Relaxed structures from a DFT study of the aqueous cleavage of the Si-Si bond of SiH2-SiH2 in the ring SiH2(SiH2)3 (a cluster model of amorphous silicon) by HF; 3 further explicit waters

They can include metastable forms and fragments. Learned potentials proposed many of the starting structures.

The reactants' complex (1 F, 15 H, 3 O and 4 Si atoms, singlet), relaxed in B3LYP-D4 in a continuum of water:
23
pbc="F F F"
Si 1.058 -0.009 -1.522
Si -0.012 -2.125 -1.459
Si 1.241 -2.703 0.469
Si 2.339 -0.603 0.382
F -2.966 0.675 -0.369
O -2.142 2.936 -0.142
O -0.789 -0.26 1.087
O -0.197 2.368 1.604
H 1.889 0.183 -2.746
H 0.18 1.181 -1.388
H 0.315 -2.974 -2.641
H -1.491 -2.12 -1.309
H 0.452 -2.974 1.7
H 2.157 -3.86 0.26
H 2.203 0.267 1.579
H 3.796 -0.727 0.083
H -2.635 1.641 -0.309
H -1.366 2.835 0.482
H -1.77 3.263 -0.977
H -1.037 -0.837 1.825
H -1.62 -0.1 0.595
H -0.308 1.39 1.501
H 0.703 2.554 1.296

The products' complex (1 F, 15 H, 3 O and 4 Si atoms, singlet), relaxed in B3LYP-D4 in a continuum of water:
23
pbc="F F F"
Si 1.579 -1.418 1.108
Si 2.025 0.393 -0.317
Si 1.263 -0.146 -2.471
Si -0.72 -1.875 1.115
F -0.814 -3.312 0.26
O -1.413 2.346 0.878
O -2.344 1.297 -1.491
O -0.641 0.225 2.38
H 2.08 -1.16 2.484
H 2.319 -2.598 0.573
H 1.341 1.622 0.164
H 3.487 0.677 -0.374
H 2.11 -1.223 -3.052
H 1.303 1.027 -3.385
H -1.332 -2.271 2.402
H -1.574 -1.008 0.278
H -0.137 -0.644 -2.408
H -1.719 1.999 0.004
H -0.601 2.836 0.679
H -1.939 1.689 -2.281
H -2.072 0.366 -1.517
H -0.945 1.005 1.843
H -1.256 0.173 3.127

An intermediate (1 F, 15 H, 3 O and 4 Si atoms, singlet), relaxed in B3LYP-D4 in a continuum of water:
23
pbc="F F F"
Si -1.703 -0.297 0.487
Si -0.659 -1.705 2.05
Si -0.165 0.302 3.19
Si -0.288 1.54 0.99
F -0.415 2.292 -0.704
O 2.17 -0.87 -0.656
O -0.422 1.148 -3.02
O 0.733 -1.012 -2.757
H -3.058 0.024 1.034
H -1.91 -0.703 -0.935
H 0.555 -2.337 1.452
H -1.476 -2.803 2.643
H -1.294 0.503 4.162
H 1.055 0.207 4.061
H -0.707 2.86 1.539
H 1.18 1.333 0.769
H 1.946 -0.051 -0.175
H 1.942 -1.587 -0.04
H 1.32 -0.964 -1.908
H 0.047 1.734 -3.635
H -0.417 1.612 -2.135
H 0.242 -0.053 -2.895
H 1.322 -1.17 -3.516

An intermediate (1 F, 15 H, 3 O and 4 Si atoms, singlet), relaxed in B3LYP-D4 in a continuum of water:
23
pbc="F F F"
Si -1.685 2.196 -0.829
Si -1.4 0.547 -2.484
Si 0.377 -0.887 -1.872
Si -1.447 1.278 1.318
F -2.179 -0.204 1.368
O 1.629 -1.505 2.282
O 2.696 0.259 0.73
O -0.253 -2.339 0.979
H -0.622 3.24 -0.91
H -2.997 2.903 -0.883
H -1.355 1.301 -3.78
H -2.712 -0.174 -2.522
H 0.777 -1.395 -3.247
H 1.433 0.216 -1.761
H -0.032 1.024 1.678
H -2.094 2.053 2.406
H -0.066 -1.985 0.036
H 2.103 -0.822 1.683
H 2.256 -2.231 2.449
H 3.635 0.112 0.535
H 2.243 0.185 -0.135
H 0.751 -1.91 1.7
H -1.057 -1.862 1.259
